Relaxed structures: Si0.28125Ge0.71875/Si on Si0.75Ge0.25(001)

Each layer is strained to the substrate's lattice, and an alloy is one quasirandom cell.

A superlattice of the two layers (Ge33Si63), relaxed in r2SCAN:
96
Lattice="7.7584 0 0 0 7.7584 0 0 0 33.1244" pbc="T T T"
Si 0.005 0.005 0.709
Ge 0.003 3.876 0.666
Si 3.876 3.882 0.676
Ge 3.875 7.756 0.72
Si 1.91 0.021 2.096
Ge 1.962 3.857 2.097
Ge 5.796 3.884 2.083
Si 5.849 7.755 2.074
Si 1.938 1.913 3.48
Ge 5.82 1.906 3.487
Ge 1.912 5.846 3.501
Ge 5.848 5.853 3.509
Ge 0.031 1.93 4.907
Ge 3.848 1.922 4.905
Si 0.005 5.828 4.922
Ge 3.876 5.833 4.92
Ge 0.005 3.908 6.318
Ge 3.875 3.88 6.343
Ge 0.031 7.729 6.354
Ge 3.847 7.755 6.377
Ge 1.931 3.892 7.784
Ge 5.828 3.889 7.778
Si 1.939 7.744 7.783
Ge 5.819 7.748 7.777
Ge 1.935 1.907 9.175
Ge 5.823 1.935 9.2
Ge 1.94 5.851 9.228
Ge 5.819 5.823 9.253
Ge 0.006 1.898 10.633
Ge 3.873 1.953 10.632
Si 3.869 5.808 10.637
Si 0.01 5.855 10.636
Ge 0.01 3.902 11.996
Si 3.867 3.906 12.002
Si 0.005 7.733 12.05
Ge 3.875 7.73 12.057
Si 1.912 0.011 13.434
Ge 1.962 3.866 13.433
Ge 5.795 3.893 13.399
Si 5.847 7.744 13.411
Si 1.939 1.914 14.807
Ge 5.819 1.914 14.801
Ge 5.847 5.844 14.846
Ge 1.912 5.845 14.85
Ge 0.026 1.937 16.23
Ge 3.852 1.925 16.231
Si 0 5.821 16.267
Ge 3.88 5.831 16.268
Si 0.004 3.895 17.614
Si 3.875 3.871 17.626
Si 0.004 7.742 17.622
Si 3.875 0.007 17.652
Si 5.825 0.004 18.971
Si 1.937 3.881 18.969
Si 5.821 3.875 18.96
Si 1.933 7.757 18.981
Si 1.936 1.942 20.32
Si 5.823 1.942 20.319
Si 1.939 5.816 20.323
Si 5.819 5.816 20.313
Si 0 1.941 21.671
Si 3.879 1.941 21.665
Si 3.881 5.818 21.666
Si 7.756 5.817 21.668
Si 3.88 0.001 23.014
Si 7.758 0 23.016
Si 3.88 3.879 23.015
Si 7.758 3.88 23.018
Si 1.94 0 24.363
Si 5.818 0 24.364
Si 1.94 3.88 24.363
Si 5.818 3.879 24.364
Si 1.94 1.94 25.712
Si 5.819 1.941 25.712
Si 1.94 5.819 25.712
Si 5.819 5.819 25.712
Si -0.001 1.94 27.061
Si 3.88 1.942 27.06
Si 0 5.819 27.06
Si 3.879 5.817 27.059
Si -0.001 0 28.408
Si 3.88 0 28.402
Si 0 3.88 28.41
Si 3.88 3.881 28.413
Si 1.943 0.002 29.749
Si 5.815 0 29.753
Si 1.938 3.879 29.76
Si 5.821 3.88 29.763
Si 1.942 1.934 31.104
Si 5.816 1.935 31.105
Si 1.94 5.826 31.099
Si 5.818 5.825 31.109
Si 0 1.91 32.44
Si 0.005 5.852 32.448
Si 3.879 1.954 32.452
Si 3.874 5.805 32.451
